Relaxed structures: La0.5Y0.5ScO3/LaAl0.5Sc0.5O3 on SrTiO3(001)

Each layer is strained to the substrate's lattice, and an alloy is one ordered cell. In a superlattice, the layers' middles were held while the interfaces relaxed.

Bulk LaAl0.5Sc0.5O3, strained in its (001) plane, started from a⁻a⁻c⁻ tilts (LaAl0.5Sc0.5O3), relaxed in r2SCAN:
{"group": "P-1", "cell": {"a": 5.52, "b": 5.524, "c": 5.524, "alpha": 90.0, "beta": 119.51, "gamma": 119.94}, "sites": [["Al", "1a", 0, 0, 0], ["La", "2i", 0.4936, 0.7446, 0.242], ["O", "2i", 0.0114, 0.7236, 0.809], ["O", "2i", 0.075, 0.8384, 0.3172], ["O", "2i", 0.4796, 0.2834, 0.2015], ["Sc", "1g", 0, 0.5, 0.5]]}

A superlattice of the two layers (6 Al, 18 La, 72 O, 18 Sc and 6 Y atoms), relaxed in r2SCAN:
120
Lattice="5.524 0 0 0 5.524 0 0.1397 0 48.1312" pbc="T T T"
Sc 2.74 2.753 0.062
Sc 0.022 5.501 0.093
O 3.903 1.131 0.478
O 4.466 3.811 0.551
O 0.518 0.272 2.111
Y 5.42 2.473 2.089
O 2.082 2.892 2.093
La 2.82 5.284 2.07
O 4.435 3.842 3.57
O 3.87 1.116 3.672
Sc 2.761 2.765 4.123
Sc 5.518 5.521 4.131
O 1.641 4.403 4.579
O 1.076 1.687 4.656
La 2.702 0.25 6.156
O 3.445 2.635 6.158
Y 0.11 3.039 6.157
O 4.997 5.238 6.162
O 1.08 1.686 7.646
O 1.651 4.41 7.742
Sc 5.524 0 8.191
Sc 2.762 2.762 8.191
O 3.873 1.114 8.64
O 4.444 3.838 8.736
O 0.519 0.286 10.239
Y 5.415 2.487 10.239
O 2.08 2.89 10.239
La 2.821 5.277 10.239
O 4.444 3.838 11.742
O 3.873 1.114 11.838
Sc 5.524 0 12.287
Sc 2.762 2.762 12.287
O 1.651 4.41 12.736
O 1.08 1.686 12.832
La 2.703 0.247 14.335
O 3.444 2.634 14.335
Y 0.109 3.037 14.335
O 5.005 5.238 14.335
O 1.083 1.685 15.833
O 1.646 4.412 15.935
Sc 5.522 0.007 16.391
Sc 2.757 2.766 16.385
O 3.873 1.125 16.844
O 4.434 3.849 16.945
O 0.514 0.3 18.445
O 2.066 2.897 18.433
La 2.818 5.284 18.443
Y 5.398 2.498 18.451
O 3.859 1.119 20.046
O 4.435 3.852 19.965
Sc 5.524 0.02 20.501
Sc 2.73 2.762 20.473
O 1.657 4.437 20.922
O 1.058 1.712 21.055
O 3.392 2.666 22.488
La 2.708 0.207 22.552
Y 0.067 3.047 22.576
O 5.057 5.304 22.572
O 1.072 1.574 24.095
O 1.475 4.367 24.149
Al 5.505 0.01 24.458
Sc 2.783 2.772 24.48
O 4.002 1.119 24.812
O 4.391 4.011 24.825
O 0.434 0.092 26.356
La 5.51 2.619 26.438
O 2.385 2.811 26.532
La 2.825 5.38 26.492
O 3.968 1.276 28.133
O 4.262 3.934 28.124
Al 2.798 2.752 28.431
Sc 5.562 5.519 28.426
O 1.341 1.573 28.741
O 1.629 4.234 28.731
O 3.207 2.701 30.322
La 2.772 0.119 30.398
La 5.605 2.88 30.405
O 5.171 5.46 30.48
O 1.219 1.481 32.068
O 1.518 4.348 32.07
Al 5.578 0 32.374
Sc 2.816 2.762 32.374
O 4.113 1.176 32.679
O 4.412 4.043 32.68
O 0.464 0.061 34.263
La 5.552 2.639 34.337
O 2.427 2.823 34.425
La 2.862 5.401 34.351
O 4.003 1.281 36.008
O 4.301 3.938 36.009
Sc 5.599 0 36.313
Al 2.837 2.762 36.313
O 1.373 1.586 36.618
O 1.671 4.243 36.619
O 3.248 2.701 38.202
La 2.812 0.123 38.276
La 0.122 2.885 38.29
O 5.21 5.463 38.364
O 1.269 1.478 39.934
O 1.555 4.344 39.938
Al 5.62 0.003 40.237
Sc 2.858 2.765 40.241
O 4.162 1.185 40.541
O 4.447 4.052 40.542
O 0.509 0.064 42.112
La 5.598 2.648 42.187
La 2.905 5.409 42.201
O 2.463 2.825 42.281
O 4.06 1.306 43.849
O 4.332 3.958 43.83
Sc 5.638 0.005 44.144
Al 2.888 2.779 44.166
O 1.422 1.592 44.465
O 1.712 4.249 44.463
La 2.849 0.178 46.092
O 3.329 2.696 46.082
La 0.17 2.91 46.114
O 5.202 5.404 46.175
O 1.25 1.649 47.743
O 1.85 4.457 47.801
